Relaxed surfaces of As6Sn5 (R3m)

Miller indices refer to the conventional cell with roughly a = 4.1 Å, c = 57.3 Å. A slab's termination, or an adsorbate's site, needn't be the most stable one. Unless it was free, the lattice is the bulk crystal's, which may come from another functional.

A (0001) slab (6 As and 5 Sn atoms), relaxed in RPBE with the first 7 atoms held:
11
Lattice="4.0583 0 0 -2.0291 3.5146 0 0 0 31.4283" pbc="T T F"
As 2.029 1.172 10.498
Sn 0 0 12.036
As 0 2.343 13.807
Sn 2.029 1.172 15.49
As 0 0 17.09
Sn 0 2.343 18.935
As 2.029 1.172 20.327
As 0 0 7.031
Sn 0 2.343 8.364
Sn 2.029 1.172 23.013
As 0 0 24.275

A (0001) slab with CO added as an adsorbate (18 As, 1 C, 1 O and 15 Sn atoms), relaxed in RPBE with the first 27 atoms held:
35
Lattice="0 7.0291 0 -6.0874 3.5146 0 0 0 31.4283" pbc="T T F"
As 0 0 5.781
As -2.029 3.515 5.781
As -4.058 7.029 5.781
Sn -4.058 2.343 7.114
Sn 0 2.343 7.114
Sn -2.029 5.858 7.114
As -2.029 1.172 9.248
As -4.058 4.686 9.248
As 0 4.686 9.248
Sn 0 0 10.786
Sn -2.029 3.515 10.786
Sn -4.058 7.029 10.786
As -4.058 2.343 12.557
As 0 2.343 12.557
As -2.029 5.858 12.557
Sn -2.029 1.172 14.24
Sn -4.058 4.686 14.24
Sn 0 4.686 14.24
As 0 0 15.84
As -2.029 3.515 15.84
As -4.058 7.029 15.84
Sn -4.058 2.343 17.685
Sn 0 2.343 17.685
Sn -2.029 5.858 17.685
As -2.029 1.172 19.077
As -4.058 4.686 19.077
As 0 4.686 19.077
Sn -4.057 4.685 21.767
Sn 0 4.684 21.767
Sn -2.029 8.2 21.767
As -2.029 3.513 23.032
As -4.058 7.028 23.032
As 0 7.027 23.03
O -0.109 1.149 27.405
C -0.014 0.091 27.818

A (0001) slab with CO added as an adsorbate (18 As, 1 C, 1 O and 15 Sn atoms), relaxed in RPBE with the first 24 atoms held:
35
Lattice="0 7.0291 0 -6.0874 3.5146 0 0 0 31.4283" pbc="T T F"
As 0 0 5.903
As -2.029 3.515 5.903
As -4.058 7.029 5.903
Sn -2.029 1.172 7.166
Sn -4.058 4.686 7.166
Sn 0 4.686 7.166
As -2.029 1.172 9.851
As -4.058 4.686 9.851
As 0 4.686 9.851
Sn -4.058 2.343 11.243
Sn 0 2.343 11.243
Sn -2.029 5.858 11.243
As 0 0 13.088
As -2.029 3.515 13.088
As -4.058 7.029 13.088
Sn -2.029 1.172 14.688
Sn -4.058 4.686 14.688
Sn 0 4.686 14.688
As -4.058 2.343 16.371
As 0 2.343 16.371
As -2.029 5.858 16.371
Sn 0 0 18.142
Sn -2.029 3.515 18.142
Sn -4.058 7.029 18.142
As -2.027 1.172 19.565
As -4.056 4.687 19.565
As -6.085 8.201 19.566
Sn -2.017 1.175 22.257
Sn -4.047 4.689 22.257
Sn -6.075 8.204 22.258
As -4.046 2.347 23.522
As -6.076 5.861 23.52
As -2.017 5.861 23.52
O -0.134 2.483 27.782
C -5.942 5.019 28.296

A (0001) slab (18 As and 15 Sn atoms), relaxed in RPBE with the first 27 atoms held:
33
Lattice="0 7.0291 0 -6.0874 3.5146 0 0 0 31.4283" pbc="T T F"
As 0 0 5.781
As -2.029 3.515 5.781
As -4.058 7.029 5.781
Sn -4.058 2.343 7.114
Sn 0 2.343 7.114
Sn -2.029 5.858 7.114
As -2.029 1.172 9.248
As -4.058 4.686 9.248
As 0 4.686 9.248
Sn 0 0 10.786
Sn -2.029 3.515 10.786
Sn -4.058 7.029 10.786
As -4.058 2.343 12.557
As 0 2.343 12.557
As -2.029 5.858 12.557
Sn -2.029 1.172 14.24
Sn -4.058 4.686 14.24
Sn 0 4.686 14.24
As 0 0 15.84
As -2.029 3.515 15.84
As -4.058 7.029 15.84
Sn -4.058 2.343 17.685
Sn 0 2.343 17.685
Sn -2.029 5.858 17.685
As -2.029 1.172 19.077
As -4.058 4.686 19.077
As 0 4.686 19.077
Sn -4.057 4.685 21.767
Sn 0 4.684 21.767
Sn -2.029 8.2 21.767
As -2.029 3.513 23.032
As -4.058 7.028 23.032
As 0 7.027 23.03

A (0001) slab with CO2H added as an adsorbate (18 As, 1 C, 1 H, 2 O and 15 Sn atoms), relaxed in RPBE with the first 24 atoms held:
37
Lattice="0 7.0291 0 -6.0874 3.5146 0 0 0 31.4283" pbc="T T F"
As 0 0 5.903
As -2.029 3.515 5.903
As -4.058 7.029 5.903
Sn -2.029 1.172 7.166
Sn -4.058 4.686 7.166
Sn 0 4.686 7.166
As -2.029 1.172 9.851
As -4.058 4.686 9.851
As 0 4.686 9.851
Sn -4.058 2.343 11.243
Sn 0 2.343 11.243
Sn -2.029 5.858 11.243
As 0 0 13.088
As -2.029 3.515 13.088
As -4.058 7.029 13.088
Sn -2.029 1.172 14.688
Sn -4.058 4.686 14.688
Sn 0 4.686 14.688
As -4.058 2.343 16.371
As 0 2.343 16.371
As -2.029 5.858 16.371
Sn 0 0 18.142
Sn -2.029 3.515 18.142
Sn -4.058 7.029 18.142
As -4.082 4.735 19.654
As -0.062 4.678 19.66
As -2.133 8.259 19.68
Sn -1.833 5.488 21.78
Sn -5.64 5.936 21.758
Sn -3.401 1.977 22.061
As -5.68 3.329 22.727
As -1.535 3.331 23.37
As -3.636 6.715 23.376
C -5.605 10.22 24.795
H -0.617 1.262 24.908
O -4.98 9.335 25.326
O -0.206 0.598 25.503

A (0001) slab (18 As and 15 Sn atoms), relaxed in RPBE with the first 24 atoms held:
33
Lattice="0 7.0291 0 -6.0874 3.5146 0 0 0 31.4283" pbc="T T F"
As 0 0 5.903
As -2.029 3.515 5.903
As -4.058 7.029 5.903
Sn -2.029 1.172 7.166
Sn -4.058 4.686 7.166
Sn 0 4.686 7.166
As -2.029 1.172 9.851
As -4.058 4.686 9.851
As 0 4.686 9.851
Sn -4.058 2.343 11.243
Sn 0 2.343 11.243
Sn -2.029 5.858 11.243
As 0 0 13.088
As -2.029 3.515 13.088
As -4.058 7.029 13.088
Sn -2.029 1.172 14.688
Sn -4.058 4.686 14.688
Sn 0 4.686 14.688
As -4.058 2.343 16.371
As 0 2.343 16.371
As -2.029 5.858 16.371
Sn 0 0 18.142
Sn -2.029 3.515 18.142
Sn -4.058 7.029 18.142
As -2.029 1.171 19.566
As -4.058 4.686 19.566
As 0 4.686 19.566
Sn -2.023 1.169 22.258
Sn -4.052 4.683 22.258
Sn -6.081 8.198 22.258
As -4.053 2.34 23.522
As -6.082 5.855 23.521
As -2.023 5.855 23.521
